Relaxed structures from a DFT study of As on Si's site at the Si core of the basal 30° Shockley partial in SiC (P63mc)

They can include metastable forms and reference structures, such as a clean host or a free molecule. Learned potentials proposed many of the starting structures, and made any amorphous part.

The defect in the dipole's cell (AsC448Si447, charge +1), relaxed in r2SCAN:
896
Lattice="19.1785 -20.1684 -0.681 18.2296 20.1684 0.7312 0 0 12.3107" pbc="T T T"
Si 11.87 0.265 0.047
Si 20.817 -2.197 0.133
C 15.396 -0.33 0.087
C 17.268 -17.958 0.191
Si 20.835 -17.338 0.195
C 20.886 -15.444 0.249
C 20.897 -5.352 0.242
Si 19.105 -4.725 0.229
C 19.052 -2.833 0.159
C 24.431 -2.8 0.185
Si 15.492 -2.217 0.194
Si 26.208 -2.136 0.197
C 15.552 -15.435 0.285
Si 19.112 -14.813 0.26
C 19.141 -12.915 0.291
C 24.502 -12.928 0.314
Si 15.58 -12.288 0.325
Si 20.923 -12.289 0.291
C 15.592 -10.404 0.325
C 20.933 -10.399 0.303
Si 17.365 -9.769 0.302
Si 22.716 -9.759 0.323
C 17.362 -7.878 0.285
C 22.706 -7.861 0.317
Si 15.58 -7.258 0.299
Si 20.92 -7.239 0.284
C 15.563 -5.375 0.272
Si 13.781 -4.754 0.312
Si 24.474 -4.694 0.278
C 13.743 -2.862 0.276
Si 10.25 -2.319 0.337
C 13.805 -12.904 0.365
C 10.257 -10.391 0.428
C 26.288 -10.404 0.384
Si 12.034 -9.774 0.376
C 12.034 -7.892 0.357
Si 10.252 -7.285 0.418
Si 26.287 -7.209 0.392
C 10.25 -5.413 0.422
C 26.28 -5.299 0.359
Si 28.074 -9.767 0.451
C 28.067 -7.856 0.477
Si 8.479 -4.785 0.496
Si 29.895 -4.699 0.544
C 8.487 -2.906 0.536
C 31.672 -5.351 0.597
C 29.939 -2.802 0.604
Si 8.668 0.246 0.592
C 3.219 -2.845 0.666
Si 4.998 -2.224 0.65
Si 31.752 -2.193 0.69
C 5.073 -0.328 0.748
C 31.879 -0.298 0.837
Si 3.325 0.308 0.777
Si 35.419 0.318 0.837
Si 30.141 0.343 0.91
C 3.425 2.201 0.873
Si 7.053 2.784 0.938
C 8.848 2.114 0.989
C 30.201 2.242 1.025
Si 33.737 2.843 0.961
C 7.091 4.684 0.996
Si 5.307 5.335 0.964
Si 7.116 7.861 1.04
Si 28.478 2.971 1.142
Si 10.701 5.296 1.122
Si 32.014 5.373 1.07
C 10.69 7.211 1.124
C 28.49 4.827 1.163
Si 26.709 5.421 1.241
C 26.708 7.298 1.232
Si 12.475 7.853 1.206
Si 28.486 7.905 1.173
C 12.465 9.753 1.216
Si 24.926 10.399 1.228
C 24.929 12.281 1.223
Si 12.473 12.923 1.248
C 24.998 2.253 1.315
C 12.498 4.684 1.259
C 23.182 4.754 1.322
Si 16.078 5.35 1.328
Si 21.404 5.374 1.343
C 16.053 7.246 1.284
C 21.384 7.265 1.31
Si 17.829 7.876 1.304
Si 23.154 7.897 1.285
C 17.818 9.766 1.293
C 23.15 9.777 1.266
Si 14.25 10.39 1.262
Si 19.597 10.399 1.293
C 14.253 12.291 1.282
C 19.603 12.293 1.3
Si 17.828 12.914 1.308
Si 23.158 12.908 1.27
C 17.852 14.805 1.339
C 23.174 14.792 1.301
Si 16.081 15.437 1.339
Si 21.41 15.429 1.337
Si 25.073 0.354 1.437
C 14.341 2.19 1.423
C 19.706 2.216 1.428
Si 12.526 2.786 1.354
Si 17.918 2.838 1.427
Si 23.223 2.866 1.372
C 17.866 4.727 1.359
C 16.131 17.333 1.4
Si 17.921 17.961 1.417
C 23.342 -0.297 1.526
Si 19.807 0.322 1.535
C 18.001 19.858 1.495
C 18.06 -0.321 1.575
Si 14.453 0.299 1.601
C 19.93 -17.961 1.719
Si 18.164 -17.333 1.738
C 16.394 -2.845 1.732
C 21.73 -2.822 1.695
Si 18.15 -2.207 1.686
Si 23.501 -2.179 1.689
C 12.664 -0.351 1.694
C 18.214 -15.441 1.793
Si 16.443 -14.808 1.823
Si 21.795 -14.822 1.794
C 21.821 -12.919 1.827
Si 18.245 -12.289 1.829
Si 23.611 -12.292 1.847
C 18.259 -10.402 1.839
Si 20.035 -9.762 1.833
C 14.695 -7.88 1.847
C 20.031 -7.871 1.824
Si 18.246 -7.248 1.816
C 18.226 -5.364 1.78
C 23.582 -5.334 1.819
Si 16.44 -4.737 1.793
Si 21.783 -4.714 1.775
C 27.206 -2.721 1.816
Si 12.829 -2.233 1.808
C 16.47 -12.914 1.855
Si 12.921 -12.275 1.914
C 12.927 -10.398 1.907
C 23.61 -10.397 1.869
Si 14.699 -9.77 1.866
Si 25.398 -9.758 1.913
C 25.388 -7.848 1.92
Si 12.912 -7.265 1.884
Si 23.6 -7.227 1.86
C 12.895 -5.379 1.867
Si 11.113 -4.758 1.944
Si 27.192 -4.653 1.904
Si 9.363 -9.774 1.975
C 9.363 -7.898 1.962
Si 7.589 -7.276 2.022
Si 28.967 -7.223 2.034
C 7.598 -5.4 2.045
C 11.068 -2.832 1.951
C 28.975 -5.318 2.051
Si 5.838 -4.751 2.105
Si 7.665 -2.261 2.117
Si 29.051 -2.159 2.144
Si 32.581 -4.723 2.16
C 5.876 -2.857 2.163
C 32.631 -2.825 2.228
Si 2.347 -2.212 2.215
C 7.826 -0.368 2.195
Si 34.43 -2.203 2.266
C 2.419 -0.315 2.293
Si 0.666 0.314 2.315
Si 6.026 0.284 2.277
Si 27.634 0.55 2.347
C 34.519 -0.307 2.365
Si 32.76 0.327 2.402
C 6.126 2.174 2.444
Si 4.346 2.815 2.428
C 29.273 -0.294 2.455
C 32.844 2.219 2.495
C 4.395 4.712 2.487
Si 9.783 2.726 2.619
Si 31.09 2.86 2.566
C 9.792 4.645 2.625
C 31.125 4.75 2.615
Si 8.004 5.307 2.558
C 8.009 7.221 2.584
C 27.619 2.369 2.705
Si 29.368 5.418 2.694
C 29.376 7.296 2.704
Si 9.796 7.849 2.652
C 9.787 9.755 2.679
Si 11.572 10.393 2.745
Si 25.851 2.919 2.825
C 25.827 4.791 2.798
Si 13.397 5.329 2.8
Si 24.054 5.398 2.845
C 13.376 7.231 2.76
C 24.043 7.282 2.821
Si 15.156 7.866 2.811
Si 20.494 7.885 2.846
Si 25.817 7.904 2.777
C 15.144 9.759 2.807
C 20.486 9.771 2.83
C 25.815 9.778 2.759
Si 16.926 10.394 2.829
Si 22.262 10.403 2.81
C 11.569 12.3 2.772
C 16.932 12.291 2.842
C 22.268 12.291 2.811
Si 15.153 12.915 2.831
Si 20.495 12.914 2.839
C 11.608 2.135 2.896
C 22.356 2.23 2.93
C 15.192 4.714 2.868
C 20.527 4.737 2.894
Si 18.746 5.362 2.89
C 18.721 7.256 2.85
C 15.177 14.807 2.862
C 20.516 14.802 2.87
Si 18.749 15.434 2.888
C 18.794 17.329 2.945
C 26.054 -0.247 2.99
Si 22.446 0.337 3.046
C 17.038 2.206 2.975
Si 15.24 2.825 2.95
Si 20.577 2.849 2.953
C 15.405 -0.334 3.132
C 20.699 -0.311 3.093
Si 17.15 0.312 3.089
C 19.05 -2.833 3.239
Si 20.815 -2.196 3.213
C 17.268 -17.958 3.268
Si 20.835 -17.342 3.268
C 20.887 -15.446 3.323
Si 19.111 -14.816 3.334
Si 20.914 -12.282 3.34
C 15.564 -5.375 3.346
C 20.896 -5.352 3.321
Si 19.104 -4.725 3.308
C 13.744 -2.866 3.333
C 24.448 -2.787 3.262
Si 15.492 -2.221 3.258
Si 26.236 -2.116 3.28
Si 11.793 0.254 3.295
C 15.552 -15.435 3.362
C 13.806 -12.904 3.442
C 19.14 -12.915 3.367
C 24.501 -12.926 3.389
Si 15.579 -12.288 3.398
C 15.592 -10.404 3.4
C 20.932 -10.398 3.379
Si 17.362 -9.767 3.374
Si 22.717 -9.758 3.397
C 12.034 -7.892 3.434
C 17.362 -7.878 3.361
C 22.706 -7.862 3.395
Si 15.58 -7.258 3.376
Si 20.92 -7.237 3.359
C 26.282 -5.299 3.435
Si 13.782 -4.756 3.384
Si 24.481 -4.687 3.355
C 10.256 -10.389 3.506
C 26.289 -10.404 3.461
Si 12.034 -9.774 3.452
Si 28.075 -9.767 3.528
Si 10.252 -7.286 3.486
Si 26.288 -7.209 3.468
C 10.249 -5.416 3.492
C 28.067 -7.856 3.554
Si 8.476 -4.791 3.585
Si 29.894 -4.7 3.626
C 8.475 -2.917 3.646
Si 10.23 -2.317 3.598
C 31.672 -5.351 3.675
C 3.22 -2.845 3.737
C 29.935 -2.804 3.694
Si 5 -2.224 3.719
Si 31.747 -2.188 3.775
C 5.082 -0.328 3.792
Si 3.329 0.307 3.833
Si 8.595 0.261 3.841
C 31.859 -0.294 3.933
Si 35.421 0.317 3.915
C 3.428 2.2 3.947
Si 30.1 0.351 4.005
Si 7.039 2.799 4.022
Si 33.736 2.843 4.038
Si 5.305 5.338 4.039
C 8.813 2.138 4.085
C 30.204 2.24 4.109
C 7.083 4.694 4.075
Si 32.015 5.373 4.147
Si 7.119 7.861 4.116
C 10.219 -0.507 4.16
Si 28.473 2.928 4.229
C 28.486 4.803 4.245
Si 10.702 5.296 4.196
C 10.691 7.211 4.2
C 12.504 4.688 4.33
Si 26.711 5.415 4.319
C 26.709 7.295 4.31
Si 12.476 7.852 4.283
Si 28.485 7.907 4.251
C 12.465 9.753 4.294
C 23.15 9.777 4.343
Si 14.25 10.39 4.339
Si 24.926 10.4 4.305
C 24.929 12.282 4.3
Si 12.473 12.923 4.326
Si 23.159 12.909 4.345
C 24.998 2.262 4.39
Si 12.539 2.796 4.425
Si 23.224 2.867 4.447
C 17.865 4.725 4.437
C 23.182 4.754 4.399
Si 16.077 5.349 4.406
Si 21.404 5.374 4.42
C 16.052 7.245 4.362
C 21.384 7.266 4.387
Si 17.828 7.876 4.382
Si 23.154 7.897 4.362
C 17.818 9.766 4.37
Si 19.597 10.399 4.37
C 14.253 12.291 4.36
C 19.603 12.293 4.378
Si 17.828 12.914 4.386
C 17.852 14.804 4.418
C 23.174 14.792 4.374
Si 16.081 15.437 4.416
Si 21.41 15.43 4.412
Si 25.112 0.371 4.497
C 14.358 2.191 4.495
C 19.704 2.216 4.507
Si 17.916 2.836 4.506
C 16.132 17.333 4.477
Si 17.921 17.961 4.495
C 23.363 -0.288 4.587
Si 19.797 0.322 4.614
C 18.002 19.858 4.574
C 18.042 -0.319 4.656
Si 14.538 0.298 4.663
C 19.933 -17.961 4.797
Si 18.164 -17.339 4.815
C 16.384 -2.842 4.811
C 21.734 -2.819 4.77
Si 18.143 -2.206 4.764
Si 23.506 -2.171 4.762
C 12.848 -0.366 4.751
C 18.213 -15.443 4.869
Si 16.439 -14.811 4.901
Si 21.794 -14.843 4.867
C 16.468 -12.914 4.933
C 21.836 -12.925 4.876
Si 18.23 -12.282 4.889
Si 23.639 -12.286 4.924
C 18.258 -10.401 4.917
C 23.612 -10.396 4.947
Si 14.703 -9.775 4.944
Si 20.024 -9.749 4.893
C 14.706 -7.893 4.925
C 20.029 -7.867 4.902
Si 18.241 -7.246 4.894
Si 23.602 -7.224 4.934
C 12.928 -5.418 4.945
C 18.222 -5.362 4.858
C 23.583 -5.333 4.894
Si 16.435 -4.734 4.871
Si 21.785 -4.712 4.851
C 27.197 -2.731 4.897
Si 12.874 -2.26 4.881
Si 12.921 -12.274 4.991
C 12.928 -10.397 4.984
Si 25.404 -9.755 4.99
C 9.365 -7.89 5.041
C 25.389 -7.847 4.997
Si 12.928 -7.285 4.961
Si 11.154 -4.837 5.018
Si 27.19 -4.656 4.982
C 11.168 -3.008 5.021
Si 9.364 -9.77 5.053
Si 7.588 -7.278 5.101
Si 28.967 -7.224 5.112
C 7.59 -5.405 5.125
C 28.973 -5.322 5.13
Si 5.829 -4.757 5.184
Si 32.583 -4.724 5.237
C 5.844 -2.87 5.243
Si 7.603 -2.253 5.199
Si 29.022 -2.148 5.223
C 32.636 -2.828 5.303
Si 2.354 -2.212 5.293
Si 34.432 -2.204 5.343
C 7.615 -0.358 5.295
C 2.437 -0.314 5.369
C 34.526 -0.307 5.44
Si 0.674 0.311 5.393
Si 5.93 0.299 5.368
C 29.161 -0.263 5.516
Si 32.772 0.328 5.471
C 6.102 2.187 5.524
Si 4.337 2.823 5.508
C 32.847 2.22 5.573
Si 31.094 2.862 5.64
C 4.391 4.718 5.564
Si 8.006 5.308 5.636
Si 9.802 2.739 5.687
C 9.797 4.652 5.702
C 31.126 4.751 5.691
C 8.009 7.221 5.662
Si 9.798 7.849 5.73
C 27.59 2.373 5.778
Si 29.369 5.42 5.764
C 13.374 7.229 5.839
C 29.377 7.297 5.778
C 9.788 9.755 5.757
C 25.816 9.78 5.836
Si 11.572 10.393 5.823
C 11.569 12.3 5.85
C 10.245 -0.515 5.9
Si 25.836 2.929 5.9
C 15.19 4.713 5.948
C 25.821 4.798 5.878
Si 13.395 5.326 5.88
Si 24.05 5.401 5.923
C 18.722 7.256 5.928
C 24.042 7.285 5.899
Si 15.155 7.865 5.889
Si 20.494 7.885 5.924
Si 25.817 7.905 5.854
C 15.144 9.759 5.884
C 20.486 9.771 5.908
Si 16.926 10.394 5.907
Si 22.263 10.403 5.887
C 16.932 12.291 5.92
C 22.269 12.292 5.889
Si 15.153 12.914 5.908
Si 20.496 12.915 5.917
C 15.178 14.806 5.94
C 20.518 14.803 5.948
C 25.947 -0.285 6.046
C 11.638 2.154 5.956
C 22.36 2.231 6.007
Si 15.237 2.823 6.031
Si 20.579 2.848 6.03
C 20.529 4.736 5.971
Si 18.747 5.362 5.967
Si 18.75 15.435 5.966
C 18.798 17.331 6.023
Si 22.457 0.337 6.114
Si 27.589 0.554 6.142
C 17.036 2.207 6.057
C 15.396 -0.329 6.243
C 20.708 -0.31 6.166
Si 11.87 0.265 6.202
Si 17.146 0.313 6.187
C 17.268 -17.959 6.347
Si 20.834 -17.344 6.35
C 19.052 -2.833 6.314
C 24.431 -2.799 6.341
Si 15.491 -2.217 6.349
Si 20.817 -2.196 6.289
C 15.551 -15.435 6.441
C 20.887 -15.437 6.404
Si 19.103 -14.841 6.414
C 19.105 -12.925 6.446
As 20.924 -12.284 6.446
C 17.362 -7.878 6.44
Si 20.919 -7.236 6.439
C 15.563 -5.375 6.427
C 20.897 -5.352 6.398
Si 19.104 -4.724 6.385
Si 24.475 -4.693 6.434
C 13.743 -2.862 6.431
Si 26.208 -2.136 6.352
C 13.805 -12.904 6.52
C 24.504 -12.928 6.469
Si 15.578 -12.286 6.48
C 15.592 -10.404 6.481
C 20.932 -10.356 6.458
C 26.289 -10.403 6.54
Si 12.034 -9.773 6.531
Si 17.362 -9.767 6.457
Si 22.743 -9.744 6.479
C 12.034 -7.892 6.512
C 22.706 -7.857 6.473
Si 15.579 -7.258 6.454
Si 26.288 -7.208 6.548
C 26.28 -5.299 6.514
Si 13.781 -4.754 6.467
Si 10.251 -2.318 6.493
C 10.257 -10.391 6.583
Si 28.076 -9.767 6.606
C 28.067 -7.856 6.632
Si 10.252 -7.285 6.573
C 10.25 -5.413 6.577
Si 8.479 -4.785 6.651
Si 29.895 -4.699 6.699
C 8.487 -2.906 6.691
Si 8.668 0.246 6.747
C 31.672 -5.351 6.752
C 3.219 -2.845 6.821
C 29.939 -2.802 6.759
Si 4.998 -2.224 6.806
Si 31.752 -2.193 6.845
C 5.073 -0.328 6.904
Si 3.325 0.307 6.932
C 31.879 -0.297 6.992
Si 35.419 0.316 6.992
C 3.425 2.202 7.028
Si 30.14 0.343 7.066
C 8.848 2.114 7.144
Si 7.053 2.784 7.093
Si 33.736 2.841 7.116
Si 5.308 5.332 7.119
C 30.201 2.242 7.181
C 7.091 4.684 7.151
Si 32.013 5.373 7.225
Si 7.123 7.862 7.196
Si 28.478 2.971 7.297
C 28.49 4.827 7.319
Si 10.701 5.296 7.278
C 10.691 7.211 7.279
Si 28.486 7.905 7.328
C 12.498 4.684 7.414
Si 26.709 5.421 7.396
C 16.053 7.246 7.439
C 26.708 7.298 7.387
Si 12.475 7.853 7.361
Si 23.154 7.897 7.44
C 12.465 9.753 7.371
C 17.818 9.766 7.448
C 23.15 9.777 7.421
Si 14.25 10.39 7.417
Si 19.597 10.399 7.448
Si 24.926 10.399 7.383
C 14.253 12.291 7.437
C 24.929 12.281 7.379
Si 12.473 12.923 7.404
Si 23.158 12.908 7.425
C 24.998 2.253 7.471
Si 12.526 2.786 7.509
Si 23.223 2.866 7.527
C 17.866 4.727 7.514
C 23.182 4.754 7.478
Si 16.078 5.35 7.483
Si 21.404 5.374 7.498
C 21.384 7.265 7.465
Si 17.829 7.876 7.46
C 19.603 12.293 7.455
Si 17.828 12.914 7.464
C 17.852 14.805 7.495
C 23.174 14.792 7.456
Si 16.081 15.437 7.494
Si 21.41 15.429 7.492
Si 25.073 0.354 7.592
C 14.341 2.19 7.578
C 19.706 2.216 7.583
Si 17.918 2.838 7.582
C 16.131 17.333 7.555
Si 17.921 17.96 7.572
C 18.06 -0.321 7.73
C 23.342 -0.297 7.682
Si 19.807 0.322 7.69
C 18.001 19.858 7.65
Si 18.15 -2.207 7.842
Si 23.501 -2.179 7.845
C 12.664 -0.351 7.85
Si 14.453 0.299 7.756
C 19.93 -17.96 7.875
Si 18.163 -17.338 7.895
C 18.226 -5.363 7.936
Si 16.44 -4.736 7.948
Si 21.783 -4.714 7.931
C 16.394 -2.845 7.888
C 21.73 -2.822 7.85
C 18.212 -15.442 7.95
Si 16.44 -14.811 7.98
Si 21.797 -14.848 7.96
C 16.468 -12.915 8.01
C 21.835 -12.929 8.013
Si 18.23 -12.282 8.014
Si 23.638 -12.286 8.01
C 18.259 -10.401 7.996
C 23.611 -10.395 8.025
Si 14.698 -9.769 8.023
Si 20.024 -9.749 8.017
C 14.695 -7.88 8.003
C 20.031 -7.868 7.98
Si 12.911 -7.265 8.039
Si 18.243 -7.246 7.972
Si 23.601 -7.224 8.02
C 12.895 -5.379 8.023
C 23.582 -5.333 7.975
C 27.206 -2.721 7.972
Si 12.829 -2.233 7.963
Si 12.92 -12.275 8.07
C 12.927 -10.398 8.062
Si 9.363 -9.774 8.13
Si 25.404 -9.755 8.071
C 9.363 -7.898 8.117
C 25.388 -7.847 8.076
Si 11.113 -4.758 8.099
Si 27.192 -4.653 8.059
C 11.068 -2.832 8.106
Si 7.589 -7.276 8.178
Si 28.967 -7.223 8.19
C 7.598 -5.4 8.201
C 28.975 -5.318 8.207
Si 5.838 -4.751 8.261
Si 32.581 -4.723 8.315
C 5.876 -2.856 8.319
Si 7.666 -2.261 8.273
Si 29.051 -2.159 8.3
C 32.631 -2.825 8.383
Si 2.347 -2.212 8.371
Si 34.43 -2.203 8.422
C 7.827 -0.368 8.351
C 2.419 -0.315 8.448
Si 6.027 0.283 8.432
C 34.519 -0.307 8.521
Si 0.666 0.313 8.471
Si 27.635 0.55 8.503
C 29.273 -0.294 8.611
Si 32.76 0.327 8.557
C 6.127 2.173 8.6
Si 4.347 2.811 8.585
C 4.397 4.71 8.643
C 32.844 2.219 8.651
Si 31.09 2.86 8.722
Si 8.005 5.307 8.715
C 8.009 7.221 8.74
Si 9.783 2.726 8.775
C 9.792 4.645 8.781
C 31.124 4.75 8.77
Si 29.368 5.418 8.85
Si 9.797 7.85 8.808
C 9.788 9.755 8.835
C 27.619 2.369 8.861
C 13.376 7.231 8.916
C 29.376 7.296 8.859
Si 25.817 7.904 8.933
C 25.815 9.778 8.914
Si 11.572 10.393 8.901
C 11.569 12.3 8.928
Si 25.851 2.918 8.98
C 15.192 4.714 9.023
C 20.527 4.737 9.049
C 25.827 4.791 8.953
Si 13.397 5.329 8.955
Si 18.746 5.362 9.046
Si 24.054 5.398 9
C 18.721 7.256 9.006
C 24.043 7.282 8.976
Si 15.156 7.866 8.966
Si 20.494 7.885 9.002
C 15.144 9.759 8.962
C 20.486 9.771 8.985
Si 16.926 10.394 8.984
Si 22.262 10.403 8.965
C 16.932 12.291 8.998
C 22.268 12.291 8.967
Si 15.153 12.915 8.986
Si 20.495 12.914 8.995
C 15.177 14.807 9.018
C 20.516 14.802 9.026
Si 18.749 15.434 9.043
C 26.054 -0.247 9.146
C 11.607 2.135 9.052
C 17.038 2.206 9.131
C 22.356 2.231 9.086
Si 15.24 2.824 9.105
Si 20.577 2.849 9.108
C 18.794 17.329 9.101
C 20.699 -0.31 9.248
Si 17.15 0.312 9.244
Si 22.446 0.337 9.202
C 15.405 -0.334 9.287
C 17.268 -17.958 9.425
Si 20.835 -17.343 9.428
C 19.05 -2.833 9.395
C 24.448 -2.787 9.417
Si 15.492 -2.221 9.414
Si 20.815 -2.196 9.369
Si 26.236 -2.116 9.436
C 15.552 -15.435 9.518
C 20.887 -15.446 9.484
Si 19.111 -14.816 9.495
C 19.14 -12.915 9.524
C 24.5 -12.926 9.549
C 20.932 -10.398 9.536
Si 17.362 -9.767 9.54
C 17.362 -7.878 9.516
Si 15.58 -7.258 9.532
Si 20.92 -7.237 9.521
C 15.564 -5.375 9.502
C 20.896 -5.352 9.477
Si 13.782 -4.756 9.54
Si 19.104 -4.725 9.464
Si 24.481 -4.687 9.511
C 13.744 -2.867 9.488
Si 11.793 0.254 9.451
C 13.805 -12.904 9.597
Si 15.578 -12.288 9.56
Si 20.914 -12.282 9.552
C 15.592 -10.404 9.555
C 26.289 -10.404 9.618
Si 12.034 -9.774 9.608
Si 22.717 -9.758 9.561
C 12.034 -7.892 9.589
C 22.706 -7.862 9.551
Si 10.252 -7.286 9.641
Si 26.288 -7.209 9.625
C 10.249 -5.416 9.648
C 26.282 -5.299 9.59
C 10.256 -10.389 9.661
Si 28.075 -9.767 9.684
C 28.067 -7.856 9.709
Si 8.476 -4.791 9.74
C 31.672 -5.351 9.83
Si 29.894 -4.7 9.782
C 8.475 -2.917 9.802
C 29.935 -2.804 9.849
Si 10.23 -2.317 9.754
C 3.22 -2.844 9.893
Si 5 -2.224 9.875
Si 31.747 -2.188 9.93
C 5.083 -0.328 9.947
Si 3.329 0.306 9.99
Si 8.595 0.261 9.997
C 31.859 -0.294 10.088
Si 35.421 0.317 10.071
C 3.428 2.2 10.103
Si 30.101 0.351 10.161
C 8.813 2.138 10.241
Si 7.039 2.799 10.179
Si 33.736 2.843 10.194
C 7.083 4.694 10.23
Si 5.305 5.337 10.201
C 10.219 -0.507 10.316
C 30.204 2.24 10.265
Si 32.015 5.373 10.302
Si 7.119 7.861 10.275
Si 28.473 2.928 10.384
C 28.486 4.803 10.4
Si 10.702 5.296 10.352
C 10.691 7.211 10.356
Si 12.475 7.852 10.439
Si 28.485 7.907 10.406
C 12.465 9.753 10.449
C 24.998 2.262 10.545
C 12.504 4.688 10.485
Si 26.711 5.415 10.474
C 16.052 7.245 10.517
C 21.384 7.266 10.543
C 26.709 7.295 10.465
Si 17.828 7.876 10.538
Si 23.154 7.897 10.517
C 17.818 9.765 10.526
C 23.15 9.777 10.499
Si 14.25 10.39 10.495
Si 19.597 10.399 10.526
Si 24.926 10.4 10.46
C 14.253 12.291 10.515
C 19.603 12.293 10.533
C 24.929 12.282 10.455
Si 12.473 12.923 10.481
Si 17.828 12.914 10.542
Si 23.159 12.909 10.501
C 23.174 14.792 10.529
C 14.358 2.191 10.65
Si 12.539 2.796 10.581
Si 23.224 2.867 10.602
C 17.865 4.725 10.592
C 23.182 4.754 10.555
Si 16.077 5.349 10.561
Si 21.404 5.374 10.575
C 17.852 14.804 10.573
Si 16.081 15.437 10.572
Si 21.41 15.43 10.568
C 16.132 17.333 10.633
Si 17.921 17.961 10.65
C 23.363 -0.288 10.742
Si 25.113 0.371 10.653
C 19.704 2.216 10.662
Si 17.916 2.836 10.661
C 18.002 19.858 10.729
C 18.042 -0.319 10.811
Si 14.538 0.298 10.818
Si 19.797 0.322 10.77
C 21.734 -2.819 10.925
Si 18.143 -2.207 10.92
Si 23.506 -2.172 10.917
C 12.848 -0.366 10.906
C 19.932 -17.962 10.953
Si 18.165 -17.335 10.972
C 18.215 -15.441 11.026
Si 21.792 -14.818 11.034
C 18.222 -5.363 11.014
C 23.583 -5.334 11.049
Si 16.435 -4.735 11.027
Si 21.785 -4.713 11.008
C 16.384 -2.842 10.967
Si 12.875 -2.261 11.037
Si 16.443 -14.808 11.058
C 16.47 -12.913 11.088
C 21.82 -12.917 11.063
Si 12.921 -12.274 11.147
Si 18.245 -12.289 11.073
Si 23.61 -12.292 11.087
C 12.928 -10.397 11.14
C 18.259 -10.402 11.073
C 23.61 -10.397 11.103
Si 14.703 -9.775 11.101
Si 20.035 -9.763 11.077
Si 25.398 -9.757 11.148
C 14.706 -7.893 11.08
C 20.03 -7.871 11.058
Si 12.929 -7.285 11.117
Si 18.245 -7.248 11.051
Si 23.601 -7.227 11.094
C 12.929 -5.418 11.1
Si 27.189 -4.656 11.138
C 27.197 -2.731 11.053
Si 9.364 -9.77 11.209
C 9.365 -7.89 11.196
C 25.389 -7.847 11.153
Si 11.154 -4.838 11.173
C 11.169 -3.008 11.176
Si 7.588 -7.278 11.257
Si 28.967 -7.225 11.268
C 7.59 -5.405 11.281
C 28.973 -5.322 11.285
Si 5.829 -4.757 11.339
Si 32.583 -4.724 11.392
C 5.844 -2.87 11.398
Si 7.603 -2.253 11.354
Si 2.354 -2.212 11.449
Si 29.022 -2.148 11.379
C 32.636 -2.829 11.459
Si 34.432 -2.203 11.498
C 7.615 -0.358 11.451
C 2.437 -0.314 11.525
Si 0.674 0.312 11.549
Si 5.929 0.3 11.524
C 34.526 -0.307 11.596
Si 32.772 0.328 11.626
C 29.161 -0.263 11.671
C 6.101 2.188 11.68
C 32.847 2.22 11.728
Si 4.335 2.827 11.665
C 4.389 4.719 11.721
Si 9.802 2.739 11.843
Si 31.094 2.862 11.796
C 31.126 4.751 11.847
Si 8.006 5.308 11.792
C 8.009 7.221 11.818
C 27.59 2.373 11.934
C 9.798 4.652 11.857
Si 29.37 5.421 11.919
C 29.377 7.297 11.933
Si 9.797 7.849 11.886
C 9.788 9.755 11.913
C 25.821 4.798 12.033
Si 13.395 5.326 12.036
C 13.374 7.229 11.995
Si 15.155 7.865 12.044
Si 25.817 7.905 12.01
C 15.144 9.759 12.04
C 25.816 9.78 11.991
Si 11.572 10.393 11.979
Si 22.263 10.403 12.043
C 11.569 12.3 12.005
C 22.269 12.292 12.044
C 10.245 -0.515 12.055
C 11.639 2.154 12.111
Si 25.836 2.929 12.055
C 15.19 4.713 12.104
C 20.529 4.736 12.126
Si 18.747 5.361 12.123
Si 24.05 5.401 12.078
C 18.722 7.256 12.083
C 24.042 7.285 12.054
Si 20.494 7.885 12.079
C 20.486 9.771 12.063
Si 16.926 10.394 12.062
C 16.932 12.291 12.076
Si 15.153 12.914 12.064
Si 20.496 12.915 12.072
C 15.178 14.806 12.095
C 20.518 14.803 12.103
Si 18.75 15.435 12.121
C 25.947 -0.285 12.202
C 17.036 2.207 12.213
C 22.36 2.23 12.162
Si 15.237 2.823 12.186
Si 20.579 2.848 12.185
C 18.798 17.331 12.179
C 20.707 -0.31 12.321
Si 17.146 0.313 12.342
Si 22.457 0.337 12.269
Si 27.589 0.554 12.297
